Relaxed structures from a DFT study of the etch step *Sr + *OH + HCl(g) + H2O(g) → *Sr-Cl + H2O(g) + H2O(g) (HCl turning OH into H2O, with H2O as the proton's relay, with its Cl going to Sr) on hydroxylated tetragonal SrTiO3(001), SrO-ended, with 3.3 OH that bridge two Sr and 3.3 lattice OH per nm²

They can include metastable forms and reference structures, such as a clean host or a free molecule. Learned potentials proposed many of the starting structures, and made any amorphous part.

A slab (H16O64Sr24Ti16), relaxed in r2SCAN+rVV10 with the first 52 atoms held:
120
Lattice="11.0046 0 0 0 11.0046 0 0 0 30" pbc="T T F"
H 7.202 3.811 6.001
H 1.052 4.454 6.002
H 1.699 9.312 6
H 6.559 9.95 6.001
O 7.132 3.881 6.954
O 1.125 4.382 6.954
O 1.627 9.383 6.953
O 6.628 9.88 6.954
H 2.567 8.441 7.75
H 5.689 10.823 7.749
H 8.071 2.937 7.75
H 0.185 5.322 7.752
O 5.189 0.32 8.47
O 8.568 2.433 8.471
O 10.689 5.822 8.472
O 3.065 7.939 8.47
Sr 2.659 0.046 8.571
O 10.838 0.168 8.592
O 2.918 2.586 8.591
Sr 0.096 2.71 8.569
Sr 5.461 2.849 8.569
Sr 2.797 5.41 8.571
Sr 8.16 5.549 8.572
O 5.336 5.67 8.591
O 8.421 8.091 8.593
Sr 5.598 8.211 8.57
Sr 10.963 8.352 8.569
Sr 8.299 10.91 8.571
O 6.912 4.096 10.231
O 1.341 4.164 10.23
O 1.41 9.598 10.231
O 6.843 9.667 10.232
Ti 10.989 0.018 10.427
O 6.875 1.38 10.446
Ti 2.769 2.735 10.428
O 9.629 4.127 10.438
Ti 5.487 5.519 10.428
O 1.373 6.882 10.445
Ti 8.273 8.237 10.431
O 4.128 9.629 10.438
Ti 5.491 0.014 10.511
O 1.373 1.379 10.488
Ti 8.268 2.739 10.513
O 4.128 4.127 10.488
Ti 10.993 5.516 10.512
O 6.875 6.882 10.488
Ti 2.765 8.243 10.513
O 9.63 9.63 10.49
O 4.135 1.363 10.721
O 9.615 1.387 10.722
O 4.112 6.889 10.72
O 9.636 6.866 10.723
Sr 2.699 0.038 12.432
Sr 0.051 2.714 12.431
Sr 5.466 2.803 12.431
O 2.594 2.91 12.431
O 8.103 2.907 12.432
O 0.15 5.35 12.431
O 5.658 5.348 12.431
Sr 2.788 5.451 12.432
Sr 8.201 5.539 12.433
Sr 5.554 8.217 12.431
Sr 10.969 8.306 12.431
O 2.602 8.41 12.432
O 8.095 8.413 12.432
O 0.157 10.851 12.432
O 5.652 10.853 12.432
Sr 8.29 10.953 12.432
O 4.139 1.367 14.142
O 9.618 1.391 14.143
O 4.116 6.893 14.143
O 9.642 6.87 14.142
Ti 5.486 0.01 14.35
Ti 8.264 2.735 14.35
Ti 10.989 5.513 14.349
Ti 2.762 8.238 14.349
Ti 10.99 0.016 14.435
O 1.376 1.378 14.373
O 6.879 1.379 14.422
Ti 2.768 2.735 14.434
O 4.126 4.13 14.372
O 9.628 4.132 14.427
Ti 5.487 5.518 14.435
O 1.377 6.881 14.42
O 6.878 6.88 14.373
Ti 8.271 8.238 14.435
O 4.127 9.633 14.427
O 9.628 9.632 14.372
O 6.911 4.096 14.631
O 1.341 4.164 14.631
O 1.409 9.599 14.631
O 6.844 9.666 14.632
Sr 2.658 0.045 16.294
O 10.838 0.168 16.272
O 2.918 2.588 16.272
Sr 0.095 2.707 16.293
Sr 5.46 2.848 16.293
Sr 2.793 5.408 16.294
Sr 8.161 5.547 16.294
O 5.334 5.67 16.272
O 8.421 8.09 16.272
Sr 5.595 8.21 16.292
Sr 10.962 8.35 16.294
Sr 8.296 10.91 16.294
O 5.188 0.32 16.393
O 8.568 2.437 16.393
O 10.692 5.823 16.392
O 3.065 7.939 16.393
H 8.069 2.937 17.115
H 0.185 5.319 17.113
H 2.567 8.439 17.115
H 5.687 10.822 17.113
O 7.128 3.879 17.912
O 1.122 4.376 17.911
O 1.626 9.381 17.912
O 6.625 9.879 17.911
H 7.196 3.811 18.865
H 1.051 4.45 18.864
H 1.693 9.315 18.865
H 6.553 9.949 18.864

A slab (ClH19O65Sr24Ti16), relaxed in r2SCAN+rVV10 with the first 52 atoms held:
125
Lattice="11.0046 0 0 0 11.0046 0 0 0 30" pbc="T T F"
H 7.202 3.811 6.001
H 1.052 4.454 6.002
H 1.699 9.312 6
H 6.559 9.95 6.001
O 7.132 3.881 6.954
O 1.125 4.382 6.954
O 1.627 9.383 6.953
O 6.628 9.88 6.954
H 2.567 8.441 7.75
H 5.689 10.823 7.749
H 8.071 2.937 7.75
H 0.185 5.322 7.752
O 5.189 0.32 8.47
O 8.568 2.433 8.471
O 10.689 5.822 8.472
O 3.065 7.939 8.47
Sr 2.659 0.046 8.571
O 10.838 0.168 8.592
O 2.918 2.586 8.591
Sr 0.096 2.71 8.569
Sr 5.461 2.849 8.569
Sr 2.797 5.41 8.571
Sr 8.16 5.549 8.572
O 5.336 5.67 8.591
O 8.421 8.091 8.593
Sr 5.598 8.211 8.57
Sr 10.963 8.352 8.569
Sr 8.299 10.91 8.571
O 6.912 4.096 10.231
O 1.341 4.164 10.23
O 1.41 9.598 10.231
O 6.843 9.667 10.232
Ti 10.989 0.018 10.427
O 6.875 1.38 10.446
Ti 2.769 2.735 10.428
O 9.629 4.127 10.438
Ti 5.487 5.519 10.428
O 1.373 6.882 10.445
Ti 8.273 8.237 10.431
O 4.128 9.629 10.438
Ti 5.491 0.014 10.511
O 1.373 1.379 10.488
Ti 8.268 2.739 10.513
O 4.128 4.127 10.488
Ti 10.993 5.516 10.512
O 6.875 6.882 10.488
Ti 2.765 8.243 10.513
O 9.63 9.63 10.49
O 4.135 1.363 10.721
O 9.615 1.387 10.722
O 4.112 6.889 10.72
O 9.636 6.866 10.723
Sr 0 2.703 12.429
Sr 5.503 2.792 12.44
O 8.129 2.922 12.423
O 0.158 5.338 12.445
O 5.645 5.33 12.425
Sr 2.798 5.5 12.442
Sr 8.207 5.533 12.44
Sr 5.552 8.229 12.434
Sr 10.975 8.3 12.436
O 2.6 8.396 12.428
O 8.104 8.417 12.423
O 0.17 10.855 12.429
O 5.623 10.863 12.418
Sr 2.711 10.999 12.445
Sr 8.279 10.955 12.44
O 2.573 2.947 12.464
O 4.104 1.404 14.146
O 4.127 6.901 14.141
O 9.621 1.39 14.151
O 9.655 6.868 14.172
O 6.872 1.38 14.324
Ti 2.76 2.738 14.319
O 6.891 6.886 14.324
O 9.627 9.631 14.346
Ti 5.475 0.008 14.369
O 1.37 1.397 14.381
Ti 8.226 2.711 14.361
O 4.108 4.135 14.435
Ti 0.012 5.483 14.369
Ti 5.503 5.514 14.435
O 1.391 6.88 14.429
Ti 2.771 8.235 14.369
Ti 8.276 8.228 14.409
O 4.122 9.649 14.394
Ti 11.001 10.997 14.433
O 9.639 4.123 14.46
O 6.912 4.096 14.617
O 1.41 9.596 14.63
O 6.833 9.679 14.609
O 1.364 4.156 14.682
Sr 10.96 2.642 16.218
O 5.412 5.721 16.248
O 10.833 0.128 16.269
O 5.219 0.35 16.345
Sr 8.195 5.582 16.284
O 8.393 8.123 16.259
Sr 5.634 8.214 16.313
Sr 10.932 8.321 16.282
Sr 8.288 10.862 16.315
O 8.463 2.362 16.373
O 2.915 2.515 16.361
Sr 2.883 5.458 16.372
O 10.741 5.809 16.424
O 3.112 7.987 16.385
Sr 5.496 2.928 16.472
Sr 2.632 10.998 16.454
H 8.087 2.929 17.137
H 2.428 3.002 17.063
H 0.217 5.245 17.089
H 2.54 8.396 17.125
H 5.687 10.845 17.09
O 1.19 4.103 17.75
O 7.373 3.987 17.887
O 1.54 9.185 17.93
O 6.582 9.91 17.909
H 1.47 4.106 18.669
O 2.834 1.068 18.806
H 7.003 3.991 18.772
H 3.249 1.958 18.909
Cl 4.163 3.899 18.92
H 1.647 9.116 18.88
H 6.47 10.023 18.854
H 2.622 0.776 19.695

A slab (ClH15O63Sr24Ti16), relaxed in r2SCAN+rVV10 with the first 52 atoms held:
119
Lattice="11.0046 0 0 0 11.0046 0 0 0 30" pbc="T T F"
H 7.202 3.811 6.001
H 1.052 4.454 6.002
H 1.699 9.312 6
H 6.559 9.95 6.001
O 7.132 3.881 6.954
O 1.125 4.382 6.954
O 1.627 9.383 6.953
O 6.628 9.88 6.954
H 2.567 8.441 7.75
H 5.689 10.823 7.749
H 8.071 2.937 7.75
H 0.185 5.322 7.752
O 5.189 0.32 8.47
O 8.568 2.433 8.471
O 10.689 5.822 8.472
O 3.065 7.939 8.47
Sr 2.659 0.046 8.571
O 10.838 0.168 8.592
O 2.918 2.586 8.591
Sr 0.096 2.71 8.569
Sr 5.461 2.849 8.569
Sr 2.797 5.41 8.571
Sr 8.16 5.549 8.572
O 5.336 5.67 8.591
O 8.421 8.091 8.593
Sr 5.598 8.211 8.57
Sr 10.963 8.352 8.569
Sr 8.299 10.91 8.571
O 6.912 4.096 10.231
O 1.341 4.164 10.23
O 1.41 9.598 10.231
O 6.843 9.667 10.232
Ti 10.989 0.018 10.427
O 6.875 1.38 10.446
Ti 2.769 2.735 10.428
O 9.629 4.127 10.438
Ti 5.487 5.519 10.428
O 1.373 6.882 10.445
Ti 8.273 8.237 10.431
O 4.128 9.629 10.438
Ti 5.491 0.014 10.511
O 1.373 1.379 10.488
Ti 8.268 2.739 10.513
O 4.128 4.127 10.488
Ti 10.993 5.516 10.512
O 6.875 6.882 10.488
Ti 2.765 8.243 10.513
O 9.63 9.63 10.49
O 4.135 1.363 10.721
O 9.615 1.387 10.722
O 4.112 6.889 10.72
O 9.636 6.866 10.723
Sr 2.696 0.038 12.432
Sr 0.06 2.718 12.443
Sr 5.457 2.796 12.442
O 2.608 2.902 12.439
O 8.066 2.871 12.441
O 5.661 5.345 12.434
O 0.154 5.371 12.433
Sr 2.789 5.445 12.432
Sr 8.205 5.545 12.442
Sr 5.556 8.217 12.425
Sr 10.96 8.3 12.436
O 2.576 8.391 12.418
O 8.114 8.399 12.432
O 0.159 10.858 12.432
O 5.676 10.903 12.432
Sr 8.295 10.953 12.416
O 9.554 1.333 14.148
O 4.1 1.309 14.171
O 9.601 6.85 14.205
O 4.092 6.859 14.154
Ti 5.511 0.022 14.339
O 9.663 4.096 14.346
Ti 2.765 8.264 14.33
O 4.156 9.569 14.319
Ti 10.995 0.039 14.428
O 1.342 1.417 14.378
Ti 8.298 2.795 14.37
O 4.16 4.092 14.381
Ti 0.015 5.535 14.357
Ti 5.491 5.511 14.436
O 1.339 6.905 14.411
O 6.851 6.911 14.374
Ti 8.266 8.275 14.432
O 9.674 9.595 14.373
Ti 2.799 2.727 14.464
O 6.893 9.692 14.535
O 6.796 1.398 14.599
O 6.941 4.122 14.644
O 1.435 9.624 14.627
O 1.369 4.189 14.653
Sr 5.53 8.236 16.164
Sr 2.618 0.026 16.334
Sr 8.349 0.028 16.253
O 10.856 0.182 16.269
O 2.953 2.561 16.295
Sr 0.14 2.747 16.341
Sr 2.821 5.432 16.301
Sr 8.162 5.635 16.315
O 5.335 5.662 16.273
O 8.312 8.215 16.318
Sr 10.938 8.364 16.294
O 8.648 2.546 16.352
Sr 5.548 2.887 16.426
O 10.682 5.806 16.391
O 3.05 7.958 16.367
O 5.11 10.818 16.401
H 8.145 3.054 17.077
H 0.201 5.339 17.12
H 2.544 8.436 17.103
H 5.616 0.13 17.181
O 7.277 4.038 17.892
O 1.178 4.437 17.913
O 1.592 9.332 17.908
Cl 6.794 0.874 18.592
H 7.311 3.646 18.768
H 1.102 4.491 18.866
H 1.661 9.267 18.862

A slab (ClH15O63Sr24Ti16), relaxed in r2SCAN+rVV10 with the first 52 atoms held:
119
Lattice="11.0046 0 0 0 11.0046 0 0 0 30" pbc="T T F"
H 7.2 3.81 6
H 1.05 4.45 6
H 1.7 9.31 6
H 6.56 9.95 6
O 7.13 3.88 6.95
O 1.12 4.38 6.95
O 1.63 9.38 6.95
O 6.63 9.88 6.95
H 8.07 2.94 7.75
H 0.19 5.32 7.75
H 2.57 8.44 7.75
H 5.69 10.82 7.75
O 5.19 0.32 8.47
O 8.57 2.43 8.47
O 10.69 5.82 8.47
O 3.07 7.94 8.47
Sr 2.66 0.05 8.57
O 10.84 0.17 8.59
O 2.92 2.59 8.59
Sr 0.1 2.71 8.57
Sr 5.46 2.85 8.57
Sr 2.8 5.41 8.57
Sr 8.16 5.55 8.57
O 5.34 5.67 8.59
O 8.42 8.09 8.59
Sr 5.6 8.21 8.57
Sr 10.96 8.35 8.57
Sr 8.3 10.91 8.57
O 6.91 4.1 10.23
O 1.34 4.16 10.23
O 1.41 9.6 10.23
O 6.84 9.67 10.23
Ti 10.99 0.02 10.43
O 6.87 1.38 10.45
Ti 2.77 2.74 10.43
O 9.63 4.13 10.44
Ti 5.49 5.52 10.43
O 1.37 6.88 10.45
Ti 8.27 8.24 10.43
O 4.13 9.63 10.44
Ti 5.49 0.01 10.51
O 1.37 1.38 10.49
Ti 8.27 2.74 10.51
O 4.13 4.13 10.49
Ti 10.99 5.52 10.51
O 6.88 6.88 10.49
Ti 2.77 8.24 10.51
O 9.63 9.63 10.49
O 4.13 1.36 10.72
O 9.61 1.39 10.72
O 4.11 6.89 10.72
O 9.64 6.87 10.72
Sr 2.698 0.039 12.433
Sr 0.052 2.72 12.432
Sr 5.466 2.802 12.432
O 2.598 2.909 12.43
O 8.1 2.907 12.431
O 0.145 5.352 12.429
O 5.66 5.35 12.43
Sr 2.782 5.453 12.435
Sr 8.205 5.541 12.434
Sr 5.552 8.211 12.432
Sr 10.97 8.306 12.431
O 2.608 8.416 12.429
O 8.09 8.419 12.429
O 5.653 10.849 12.439
O 0.155 10.853 12.43
Sr 8.294 10.957 12.431
O 9.615 1.389 14.143
O 4.119 6.897 14.143
O 9.637 6.874 14.14
O 4.141 1.364 14.157
Ti 5.493 0.005 14.338
Ti 10.994 0.018 14.43
O 1.376 1.381 14.368
O 6.878 1.378 14.433
Ti 2.768 2.736 14.436
Ti 8.267 2.743 14.351
O 4.126 4.129 14.367
O 9.627 4.133 14.417
Ti 5.487 5.513 14.431
Ti 10.986 5.518 14.35
O 1.374 6.884 14.404
O 6.874 6.883 14.376
Ti 2.755 8.237 14.35
Ti 8.269 8.241 14.441
O 4.129 9.633 14.442
O 9.627 9.638 14.373
O 6.911 4.099 14.631
O 1.34 4.167 14.628
O 1.408 9.601 14.629
O 6.842 9.668 14.644
Sr 2.65 0.051 16.303
O 10.843 0.175 16.268
O 2.913 2.595 16.272
Sr 0.099 2.714 16.302
Sr 5.458 2.857 16.305
Sr 2.788 5.403 16.305
Sr 8.155 5.556 16.312
O 5.328 5.665 16.268
O 8.413 8.103 16.271
Sr 5.558 8.18 16.269
Sr 10.957 8.36 16.315
Sr 8.324 10.944 16.275
O 5.191 0.322 16.418
O 8.576 2.451 16.384
O 10.69 5.829 16.383
O 3.047 7.927 16.382
H 8.069 2.947 17.11
H 0.18 5.326 17.11
H 2.56 8.441 17.11
H 5.615 10.89 17.186
O 7.137 3.876 17.895
O 1.109 4.388 17.903
O 1.641 9.379 17.896
Cl 6.687 9.797 18.515
H 7.194 3.788 18.848
H 1.727 9.321 18.849
H 1.044 4.454 18.857

A slab (ClH19O65Sr24Ti16), relaxed in r2SCAN+rVV10 with the first 52 atoms held:
125
Lattice="11.0046 0 0 0 11.0046 0 0 0 30" pbc="T T F"
H 7.202 3.811 6.001
H 1.052 4.454 6.002
H 1.699 9.312 6
H 6.559 9.95 6.001
O 7.132 3.881 6.954
O 1.125 4.382 6.954
O 1.627 9.383 6.953
O 6.628 9.88 6.954
H 2.567 8.441 7.75
H 5.689 10.823 7.749
H 8.071 2.937 7.75
H 0.185 5.322 7.752
O 5.189 0.32 8.47
O 8.568 2.433 8.471
O 10.689 5.822 8.472
O 3.065 7.939 8.47
Sr 2.659 0.046 8.571
O 10.838 0.168 8.592
O 2.918 2.586 8.591
Sr 0.096 2.71 8.569
Sr 5.461 2.849 8.569
Sr 2.797 5.41 8.571
Sr 8.16 5.549 8.572
O 5.336 5.67 8.591
O 8.421 8.091 8.593
Sr 5.598 8.211 8.57
Sr 10.963 8.352 8.569
Sr 8.299 10.91 8.571
O 6.912 4.096 10.231
O 1.341 4.164 10.23
O 1.41 9.598 10.231
O 6.843 9.667 10.232
Ti 10.989 0.018 10.427
O 6.875 1.38 10.446
Ti 2.769 2.735 10.428
O 9.629 4.127 10.438
Ti 5.487 5.519 10.428
O 1.373 6.882 10.445
Ti 8.273 8.237 10.431
O 4.128 9.629 10.438
Ti 5.491 0.014 10.511
O 1.373 1.379 10.488
Ti 8.268 2.739 10.513
O 4.128 4.127 10.488
Ti 10.993 5.516 10.512
O 6.875 6.882 10.488
Ti 2.765 8.243 10.513
O 9.63 9.63 10.49
O 4.135 1.363 10.721
O 9.615 1.387 10.722
O 4.112 6.889 10.72
O 9.636 6.866 10.723
Sr 2.751 0.049 12.43
Sr 0.04 2.759 12.445
Sr 5.477 2.803 12.439
O 2.582 2.906 12.428
O 8.131 2.896 12.418
O 5.65 5.344 12.421
O 0.151 5.362 12.427
Sr 2.782 5.459 12.437
Sr 8.203 5.528 12.435
Sr 5.549 8.224 12.439
Sr 10.959 8.258 12.441
O 2.594 8.421 12.445
O 8.109 8.43 12.426
O 5.626 10.837 12.423
Sr 8.253 10.966 12.442
O 0.178 10.813 12.464
O 9.652 1.352 14.146
O 9.629 6.859 14.14
O 4.135 1.366 14.151
O 4.101 6.892 14.173
Ti 10.996 0.015 14.319
O 6.885 1.374 14.326
O 4.128 4.129 14.344
O 6.865 6.872 14.323
Ti 5.529 0.042 14.36
O 1.382 1.358 14.38
Ti 8.281 2.744 14.37
Ti 2.756 2.761 14.432
O 9.633 4.111 14.392
Ti 5.48 5.53 14.409
Ti 10.985 5.523 14.369
O 1.36 6.879 14.429
Ti 8.253 8.244 14.435
Ti 2.739 8.275 14.369
O 9.646 9.625 14.435
O 4.115 9.638 14.461
O 6.922 4.08 14.608
O 1.34 4.163 14.63
O 6.842 9.663 14.618
O 1.386 9.603 14.682
Sr 2.795 0.114 16.219
O 8.343 8.037 16.248
O 8.538 2.406 16.347
O 2.924 2.628 16.268
Sr 5.468 2.896 16.314
Sr 2.824 5.437 16.282
Sr 8.122 5.544 16.313
O 5.363 5.635 16.258
Sr 5.561 8.177 16.284
O 10.839 0.239 16.36
O 5.292 0.394 16.373
O 10.643 5.771 16.385
O 3.014 7.949 16.424
Sr 10.872 8.301 16.373
Sr 0.122 2.761 16.454
Sr 8.259 10.831 16.473
H 8.069 2.915 17.092
H 0.213 5.362 17.123
H 2.534 8.513 17.088
H 0.323 10.757 17.061
H 5.667 10.831 17.137
O 1.56 9.657 17.75
O 7.172 3.849 17.909
O 1.212 4.574 17.931
O 6.38 9.772 17.888
H 1.281 9.653 18.669
O 10.949 1.677 18.807
H 6.75 9.771 18.774
H 10.525 0.792 18.912
H 7.284 3.736 18.854
H 1.096 4.646 18.879
Cl 9.596 9.86 18.919
H 0.198 1.95 19.691

A slab (ClH19O65Sr24Ti16), relaxed in r2SCAN+rVV10 with the first 52 atoms held:
125
Lattice="11.0046 0 0 0 11.0046 0 0 0 30" pbc="T T F"
H 7.202 3.811 6.001
H 1.052 4.454 6.002
H 1.699 9.312 6
H 6.559 9.95 6.001
O 7.132 3.881 6.954
O 1.125 4.382 6.954
O 1.627 9.383 6.953
O 6.628 9.88 6.954
H 2.567 8.441 7.75
H 5.689 10.823 7.749
H 8.071 2.937 7.75
H 0.185 5.322 7.752
O 5.189 0.32 8.47
O 8.568 2.433 8.471
O 10.689 5.822 8.472
O 3.065 7.939 8.47
Sr 2.659 0.046 8.571
O 10.838 0.168 8.592
O 2.918 2.586 8.591
Sr 0.096 2.71 8.569
Sr 5.461 2.849 8.569
Sr 2.797 5.41 8.571
Sr 8.16 5.549 8.572
O 5.336 5.67 8.591
O 8.421 8.091 8.593
Sr 5.598 8.211 8.57
Sr 10.963 8.352 8.569
Sr 8.299 10.91 8.571
O 6.912 4.096 10.231
O 1.341 4.164 10.23
O 1.41 9.598 10.231
O 6.843 9.667 10.232
Ti 10.989 0.018 10.427
O 6.875 1.38 10.446
Ti 2.769 2.735 10.428
O 9.629 4.127 10.438
Ti 5.487 5.519 10.428
O 1.373 6.882 10.445
Ti 8.273 8.237 10.431
O 4.128 9.629 10.438
Ti 5.491 0.014 10.511
O 1.373 1.379 10.488
Ti 8.268 2.739 10.513
O 4.128 4.127 10.488
Ti 10.993 5.516 10.512
O 6.875 6.882 10.488
Ti 2.765 8.243 10.513
O 9.63 9.63 10.49
O 4.135 1.363 10.721
O 9.615 1.387 10.722
O 4.112 6.889 10.72
O 9.636 6.866 10.723
Sr 2.722 0.004 12.449
Sr 0 2.712 12.43
Sr 5.508 2.79 12.442
O 8.133 2.921 12.42
O 0.15 5.321 12.442
O 5.65 5.325 12.418
Sr 2.792 5.512 12.427
Sr 8.203 5.536 12.434
Sr 5.547 8.233 12.435
Sr 10.978 8.305 12.448
O 2.606 8.406 12.425
O 8.09 8.412 12.421
O 0.189 10.856 12.426
O 5.616 10.868 12.429
Sr 8.272 10.952 12.445
O 2.563 2.924 12.47
O 9.623 1.386 14.116
O 4.126 6.887 14.136
O 4.094 1.404 14.206
O 9.637 6.84 14.153
O 6.841 1.412 14.329
Ti 2.747 2.76 14.311
O 6.873 6.883 14.328
O 9.628 9.609 14.343
Ti 5.516 0.02 14.384
O 1.387 1.395 14.444
Ti 8.273 2.726 14.357
O 4.11 4.125 14.376
Ti 0.005 5.529 14.364
Ti 5.506 5.533 14.412
O 1.401 6.839 14.378
Ti 8.284 8.242 14.425
Ti 2.762 8.278 14.378
O 4.12 9.645 14.41
Ti 10.971 11.001 14.427
O 9.638 4.108 14.478
O 6.931 4.107 14.602
O 1.403 9.576 14.641
O 6.842 9.691 14.627
O 1.352 4.128 14.699
O 10.813 0.115 16.221
Sr 2.844 5.501 16.2
O 8.362 8.073 16.245
Sr 10.997 2.638 16.302
Sr 5.541 2.876 16.299
O 5.368 5.647 16.254
Sr 8.181 5.571 16.288
Sr 5.594 8.182 16.291
Sr 2.65 0.087 16.373
O 5.23 0.356 16.375
O 8.478 2.346 16.371
O 10.733 5.846 16.428
O 3.081 7.943 16.353
O 3.028 2.622 16.475
Sr 10.903 8.452 16.517
Sr 8.285 10.787 16.529
H 8.07 2.909 17.113
H 0.257 5.316 17.075
H 2.619 8.438 17.127
H 5.632 10.821 17.138
H 2.477 3.077 17.15
O 1.351 4.258 17.804
O 7.233 3.911 17.902
O 1.804 9.357 17.898
O 6.396 9.783 17.914
H 0.321 0.406 18.364
O 0.904 1.201 18.36
H 1.282 4.272 18.761
H 1.612 9.324 18.836
H 6.705 9.779 18.822
H 7.276 3.845 18.857
Cl 9.721 9.866 18.928
H 1.092 1.388 19.283
